Relaxed surfaces of Co2Ga3Ni2 (R3)

Miller indices refer to the conventional cell with roughly a = 10.7 Å, c = 4.9 Å. A slab's termination, or an adsorbate's site, needn't be the most stable one. Unless it was free, the lattice is the bulk crystal's, which may come from another functional.

A (3-2-12) slab (20 Co, 30 Ga and 20 Ni atoms, net moment 30.8 μB), relaxed in r2SCAN with the first 14 atoms held:
70
Lattice="7.0221 0 0 2.3462 11.5838 0 0 0 22.2279" pbc="T T F"
Ga 5.869 1.615 11.08
Ni 3.531 2.488 11.078
Ga 1.206 3.308 11.132
Ni 5.847 4.1 11.111
Ga 3.527 4.997 11.13
Co 8.192 5.827 11.1
Co 5.871 6.631 11.138
Ni 3.481 7.463 11.104
Ga 8.147 8.255 11.11
Co 5.831 9.087 11.133
Ga 3.506 9.958 11.067
Co 8.229 10.738 11.102
Ga 3.51 0.002 11.151
Ni 1.2 0.848 11.161
Ga 8.198 8.29 6.83
Ga 1.26 3.362 6.916
Ga 5.775 6.583 6.861
Ga 5.868 11.556 6.874
Ga 5.901 1.638 7.007
Ga 3.504 9.96 6.991
Ni 1.214 0.857 7.149
Ni 3.526 2.422 7.144
Co 5.841 4.15 7.098
Co 3.516 4.983 7.142
Ni 8.143 5.81 7.141
Co 3.479 7.469 7.126
Co 5.893 9.073 7.104
Ni 8.196 10.764 7.173
Ga 4.687 3.308 9.04
Ga 2.347 6.602 9.042
Co 0.017 0.01 9.105
Ni 4.661 0.812 9.109
Ga 2.321 1.643 9.089
Co 7.037 2.452 9.13
Co 2.374 4.139 9.098
Ga 7.03 4.957 9.109
Ni 4.728 5.798 9.132
Ni 7.015 7.448 9.076
Ga 4.715 8.267 9.09
Ni 2.346 9.078 9.105
Ga 7.042 9.944 9.085
Co 4.679 10.784 9.088
Co 4.667 0.862 13.125
Ni 7.008 2.496 13.117
Ga 4.66 3.307 13.148
Co 2.336 4.085 13.13
Ga 7.024 4.991 13.097
Co 4.723 5.801 13.114
Ga 4.709 8.25 13.106
Ni 2.353 9.111 13.11
Ni 4.656 10.73 13.125
Ga 0.016 0.042 13.154
Co 2.356 1.655 13.16
Ga 2.35 6.59 13.172
Ni 7.064 7.467 13.176
Ga 7.027 9.937 13.154
Co 1.219 0.84 15.079
Ni 3.559 2.501 15.098
Ni 5.892 4.159 15.063
Ni 1.183 5.723 15.081
Co 3.536 7.455 15.116
Ni 5.809 9.118 15.056
Co 8.187 10.731 15.136
Co 8.24 8.268 15.182
Ga 3.505 0.009 15.255
Ga 5.87 1.675 15.325
Ga 1.202 3.292 15.266
Ga 3.551 4.962 15.31
Ga 5.952 6.666 15.347
Ga 3.468 9.9 15.361

A (3-2-12) slab with H added as an adsorbate (20 Co, 30 Ga, 1 H and 20 Ni atoms, net moment 30.9 μB), relaxed in r2SCAN with the first 42 atoms held:
71
Lattice="7.0221 0 0 2.3462 11.5838 0 0 0 22.2279" pbc="T T F"
Ga 5.775 6.583 5.611
Ga 8.198 8.29 5.58
Ga 5.868 11.556 5.624
Ga 1.26 3.362 5.666
Ga 3.504 9.96 5.741
Ga 5.901 1.638 5.757
Co 5.841 4.15 5.848
Ni 1.214 0.857 5.899
Ni 3.526 2.422 5.894
Co 3.516 4.983 5.892
Ni 8.143 5.81 5.891
Co 3.479 7.469 5.876
Co 5.893 9.073 5.854
Ni 8.196 10.764 5.923
Ga 2.321 1.643 7.839
Ga 4.687 3.308 7.79
Co 2.374 4.139 7.848
Ga 2.347 6.602 7.792
Ni 7.015 7.448 7.826
Ga 4.715 8.267 7.84
Ga 7.042 9.944 7.835
Co 4.679 10.784 7.838
Co 0.017 0.01 7.855
Ni 4.661 0.812 7.859
Co 7.037 2.452 7.88
Ga 7.03 4.957 7.859
Ni 4.728 5.798 7.882
Ni 2.346 9.078 7.855
Ga 5.869 1.615 9.83
Ni 3.531 2.488 9.828
Co 8.192 5.827 9.85
Ga 3.506 9.958 9.817
Ga 3.51 0.002 9.901
Ni 1.2 0.848 9.911
Ga 1.206 3.308 9.882
Ni 5.847 4.1 9.861
Ga 3.527 4.997 9.88
Co 5.871 6.631 9.888
Ni 3.481 7.463 9.854
Ga 8.147 8.255 9.86
Co 5.831 9.087 9.883
Co 8.229 10.738 9.852
Ga 7.02 4.987 11.843
Ni 2.377 9.098 11.839
Ga 7.008 0.011 11.926
Co 4.657 0.855 11.878
Co 2.339 1.661 11.91
Ni 7.002 2.486 11.865
Ga 4.658 3.308 11.892
Co 2.334 4.093 11.882
Co 4.72 5.809 11.861
Ga 2.352 6.601 11.929
Ni 7.069 7.463 11.915
Ga 4.735 8.263 11.881
Ga 7.047 9.936 11.891
Ni 4.661 10.728 11.888
Co 1.161 0.858 13.834
Ni 3.538 2.546 13.847
Ni 5.876 4.173 13.815
Ni 1.167 5.753 13.818
Co 3.547 7.474 13.87
Co 8.23 8.3 13.921
Ni 5.837 9.195 13.872
Ga 3.45 0.094 13.963
Ga 1.181 3.321 14.009
Ga 3.537 4.986 14.049
Co 8.123 10.744 13.962
Ga 5.839 1.698 14.064
Ga 5.946 6.681 14.076
Ga 3.443 9.918 14.1
H 7.265 9.477 14.804

A (3-2-12) slab with H added as an adsorbate (20 Co, 30 Ga, 1 H and 20 Ni atoms, net moment 30.8 μB), relaxed in r2SCAN with the first 42 atoms held:
71
Lattice="7.0221 0 0 2.3462 11.5838 0 0 0 22.2279" pbc="T T F"
Ga 5.952 6.666 5.631
Ga 3.468 9.9 5.617
Ga 3.505 0.009 5.723
Ga 5.87 1.675 5.653
Ga 1.202 3.292 5.712
Ga 3.551 4.962 5.667
Co 8.24 8.268 5.796
Co 8.187 10.731 5.842
Co 1.219 0.84 5.899
Ni 3.559 2.501 5.88
Ni 5.892 4.159 5.915
Ni 1.183 5.723 5.897
Co 3.536 7.455 5.862
Ni 5.809 9.118 5.922
Ga 0.016 0.042 7.824
Co 2.356 1.655 7.818
Ga 4.66 3.307 7.83
Co 2.336 4.085 7.848
Ga 2.35 6.59 7.806
Ni 7.064 7.467 7.802
Ga 7.027 9.937 7.823
Co 4.667 0.862 7.853
Ni 7.008 2.496 7.861
Ga 7.024 4.991 7.881
Co 4.723 5.801 7.863
Ga 4.709 8.25 7.872
Ni 2.353 9.111 7.868
Ni 4.656 10.73 7.853
Ga 3.51 0.002 9.827
Ni 1.2 0.848 9.817
Ga 1.206 3.308 9.846
Ga 3.527 4.997 9.848
Co 5.871 6.631 9.84
Co 5.831 9.087 9.845
Ga 5.869 1.615 9.898
Ni 3.531 2.488 9.9
Ni 5.847 4.1 9.867
Co 8.192 5.827 9.878
Ni 3.481 7.463 9.874
Ga 8.147 8.255 9.868
Ga 3.506 9.958 9.911
Co 8.229 10.738 9.876
Ni 4.713 5.797 11.841
Co 0.025 0.006 11.877
Ni 4.662 0.826 11.879
Ga 2.334 1.657 11.903
Co 7.029 2.455 11.857
Ga 4.687 3.316 11.91
Co 2.376 4.144 11.889
Ga 7.008 4.949 11.872
Ga 2.344 6.599 11.941
Ni 7.018 7.445 11.896
Ga 4.718 8.265 11.881
Ni 2.346 9.076 11.874
Ga 7.04 9.945 11.885
Co 4.684 10.79 11.888
Ni 1.259 0.849 13.836
Ni 8.115 5.789 13.822
Co 3.486 7.478 13.842
Ni 8.202 10.718 13.802
Ga 5.956 1.566 13.945
Ni 3.606 2.434 13.883
Co 5.825 4.091 13.915
Co 3.515 4.979 13.889
Co 5.897 9.063 13.877
Ga 1.265 3.35 14.05
Ga 3.518 9.955 13.979
Ga 5.77 6.558 14.098
Ga 8.198 8.265 14.138
Ga 5.893 11.546 14.103
H 4.356 3.706 14.77

A (3-2-12) slab with S added as an adsorbate (20 Co, 30 Ga, 20 Ni and 1 S atoms, net moment 30.9 μB), relaxed in r2SCAN with the first 42 atoms held:
71
Lattice="7.0221 0 0 2.3462 11.5838 0 0 0 22.2279" pbc="T T F"
Ga 5.775 6.583 5.611
Ga 8.198 8.29 5.58
Ga 5.868 11.556 5.624
Ga 1.26 3.362 5.666
Ga 3.504 9.96 5.741
Ga 5.901 1.638 5.757
Co 5.841 4.15 5.848
Ni 1.214 0.857 5.899
Ni 3.526 2.422 5.894
Co 3.516 4.983 5.892
Ni 8.143 5.81 5.891
Co 3.479 7.469 5.876
Co 5.893 9.073 5.854
Ni 8.196 10.764 5.923
Ga 2.321 1.643 7.839
Ga 4.687 3.308 7.79
Co 2.374 4.139 7.848
Ga 2.347 6.602 7.792
Ni 7.015 7.448 7.826
Ga 4.715 8.267 7.84
Ga 7.042 9.944 7.835
Co 4.679 10.784 7.838
Co 0.017 0.01 7.855
Ni 4.661 0.812 7.859
Co 7.037 2.452 7.88
Ga 7.03 4.957 7.859
Ni 4.728 5.798 7.882
Ni 2.346 9.078 7.855
Ga 5.869 1.615 9.83
Ni 3.531 2.488 9.828
Co 8.192 5.827 9.85
Ga 3.506 9.958 9.817
Ga 3.51 0.002 9.901
Ni 1.2 0.848 9.911
Ga 1.206 3.308 9.882
Ni 5.847 4.1 9.861
Ga 3.527 4.997 9.88
Co 5.871 6.631 9.888
Ni 3.481 7.463 9.854
Ga 8.147 8.255 9.86
Co 5.831 9.087 9.883
Co 8.229 10.738 9.852
Ga 7.012 4.993 11.841
Ga 7.017 0.034 11.907
Co 4.665 0.862 11.872
Co 2.346 1.67 11.907
Ni 7.006 2.496 11.871
Ga 4.658 3.308 11.886
Co 2.326 4.097 11.882
Co 4.709 5.8 11.851
Ga 2.338 6.604 11.924
Ni 7.065 7.476 11.944
Ga 4.713 8.251 11.862
Ni 2.356 9.108 11.876
Ga 7.037 9.94 11.9
Ni 4.666 10.729 11.89
Co 1.179 0.858 13.826
Ni 3.547 2.564 13.846
Ni 5.87 4.148 13.811
Ni 8.178 5.744 13.828
Co 3.511 7.487 13.869
Ni 5.761 9.184 13.884
Co 8.128 10.762 13.908
Ga 3.47 0.13 13.965
Ga 1.18 3.313 14.013
Ga 3.536 4.992 14.049
Ga 5.906 6.642 14.046
Co 8.265 8.259 13.976
Ga 5.84 1.677 14.101
Ga 3.44 9.953 14.076
S 7.23 9.535 15.48

A (3-2-12) slab with S added as an adsorbate (20 Co, 30 Ga, 20 Ni and 1 S atoms, net moment 30.8 μB), relaxed in r2SCAN with the first 42 atoms held:
71
Lattice="7.0221 0 0 2.3462 11.5838 0 0 0 22.2279" pbc="T T F"
Ga 5.952 6.666 5.631
Ga 3.468 9.9 5.617
Ga 3.505 0.009 5.723
Ga 5.87 1.675 5.653
Ga 1.202 3.292 5.712
Ga 3.551 4.962 5.667
Co 8.24 8.268 5.796
Co 8.187 10.731 5.842
Co 1.219 0.84 5.899
Ni 3.559 2.501 5.88
Ni 5.892 4.159 5.915
Ni 1.183 5.723 5.897
Co 3.536 7.455 5.862
Ni 5.809 9.118 5.922
Ga 0.016 0.042 7.824
Co 2.356 1.655 7.818
Ga 4.66 3.307 7.83
Co 2.336 4.085 7.848
Ga 2.35 6.59 7.806
Ni 7.064 7.467 7.802
Ga 7.027 9.937 7.823
Co 4.667 0.862 7.853
Ni 7.008 2.496 7.861
Ga 7.024 4.991 7.881
Co 4.723 5.801 7.863
Ga 4.709 8.25 7.872
Ni 2.353 9.111 7.868
Ni 4.656 10.73 7.853
Ga 3.51 0.002 9.827
Ni 1.2 0.848 9.817
Ga 1.206 3.308 9.846
Ga 3.527 4.997 9.848
Co 5.871 6.631 9.84
Co 5.831 9.087 9.845
Ga 5.869 1.615 9.898
Ni 3.531 2.488 9.9
Ni 5.847 4.1 9.867
Co 8.192 5.827 9.878
Ni 3.481 7.463 9.874
Ga 8.147 8.255 9.868
Ga 3.506 9.958 9.911
Co 8.229 10.738 9.876
Co 0.018 0.008 11.87
Ni 4.652 0.827 11.886
Ga 2.322 1.657 11.893
Co 7.024 2.465 11.856
Ga 4.681 3.311 11.921
Co 2.386 4.147 11.903
Ga 7.024 4.959 11.854
Ni 4.714 5.788 11.863
Ga 2.352 6.596 11.942
Ni 7.025 7.457 11.886
Ga 4.717 8.266 11.876
Ni 2.344 9.077 11.879
Ga 7.031 9.945 11.886
Co 4.675 10.786 11.886
Ni 1.239 0.847 13.824
Ni 8.112 5.814 13.823
Ni 8.187 10.735 13.801
Ga 5.96 1.565 13.937
Ni 3.565 2.388 13.905
Co 5.841 4.112 13.891
Co 3.477 5.047 13.926
Co 3.48 7.492 13.866
Co 5.873 9.071 13.88
Ga 1.208 3.354 14.042
Ga 3.504 9.973 13.985
Ga 5.793 6.589 14.058
Ga 8.186 8.29 14.129
Ga 5.874 11.534 14.112
S 4.363 3.709 15.453
